Relaxed point defects in PrMg2 (Fd-3m)

Each is one defect in a periodic cell, named by the atoms that it adds and removes. Nearby atoms may have rearranged, and its site needn't be the most stable one. Unless it was free, the lattice is the bulk crystal's, which may come from another functional.

One interstitial H atom (HMg8Pr4), relaxed in r2SCAN with the lattice free:
13
Lattice="4.3812 -4.3812 0 4.3776 4.3776 -0.089 -0.0885 -0.0885 8.6798" pbc="T T T"
Mg 4.379 -0.033 -0.042
Pr 1.109 1.078 1.08
Mg 6.573 -0.051 2.107
Mg 4.361 2.161 2.107
Pr 3.205 -1.207 3.167
H 5.978 1.566 3.177
Mg 2.137 2.106 4.297
Mg 4.333 4.302 4.274
Pr 5.348 0.936 5.299
Mg 4.304 -2.293 6.475
Mg 2.118 -0.108 6.475
Pr 3.259 3.229 7.589
Mg 6.483 2.071 8.535
